FrAuCu2S2 (C2/m)

The starting structure is a guess, made by putting other elements into another crystal's structure, with its cell estimated from like compounds, by learned potentials and a fit to DFT's volumes.

Structure relaxed by PBEsol in the program VASP. Also run on that structure: the hybrid HSE06 (VASP). Relaxed separately: r2SCAN (VASP) and BEEF-vdW (VASP).

Computing times, on virtual CPUs of a shared Intel Xeon server
Method | k-points | One run
PBEsol (VASP) | 8×8×6 | 3.7 min on 2 CPUs
BEEF-vdW (VASP) | 8×8×6 | 4.6 min on 2 CPUs
r2SCAN (VASP) | 8×8×6 | 2.6 min on 16 CPUs
HSE06 (VASP) | 8×8×6 | 54 min on 16 CPUs
One run is the wall time to compute the 6-atom cell from scratch, at fixed geometry with those k-points, plus any analysis of its bands, orbitals and charges, which differs between methods. HSE06 (VASP) takes its exact exchange from every second k-point along each axis.

The formation energy's elemental references include the S8 molecule. BEEF-vdW is a GGA with nonlocal correlation for dispersion forces, fitted with surface chemistry in mind. BEEF-vdW typically makes a semiconductor's gap 0.9 eV too narrow.

Band gap (eV): PBEsol gives 1.38, HSE06 gives 2.37, r2SCAN gives 1.70, BEEF-vdW gives 1.92
Formation energy (eV/atom): PBEsol gives −0.479, BEEF-vdW gives −0.590
Volume per atom (Å³): PBEsol gives 27.93, r2SCAN gives 29.15, BEEF-vdW gives 31.34
Bulk modulus (GPa): PBEsol gives 17, r2SCAN gives 16
Harmonic-mean electron mass (m_e): BEEF-vdW gives 0.447
Harmonic-mean hole mass (m_e): BEEF-vdW gives 0.82
Shear modulus (GPa): PBEsol gives 9, r2SCAN gives 7

In PBEsol the gap is indirect; the valence edge is mainly Cu d and S p; the conduction edge is mainly Au p, Cu p and Cu d. The hybrid DSH in the program VASP has no result, as it needs a permittivity, and no sound one was reached. The machine-learned potential PET-MAD-S 1.6 has no result, as it relaxes the parent to another structure.

The crystal is monoclinic (C2/m). Its primitive cell in POSCAR format:
FrAuCu2S2
1.0
4.9147 -2.6432 0.022
4.9147 2.6432 0.022
0.0057 0 6.4502
S Cu Au Fr
2 2 1 1
Direct
0.3212 0.3212 0.7395
0.6788 0.6788 0.2605
0 0.5 0.5
0.5 0 0.5
0.5 0.5 0.5
0 0 0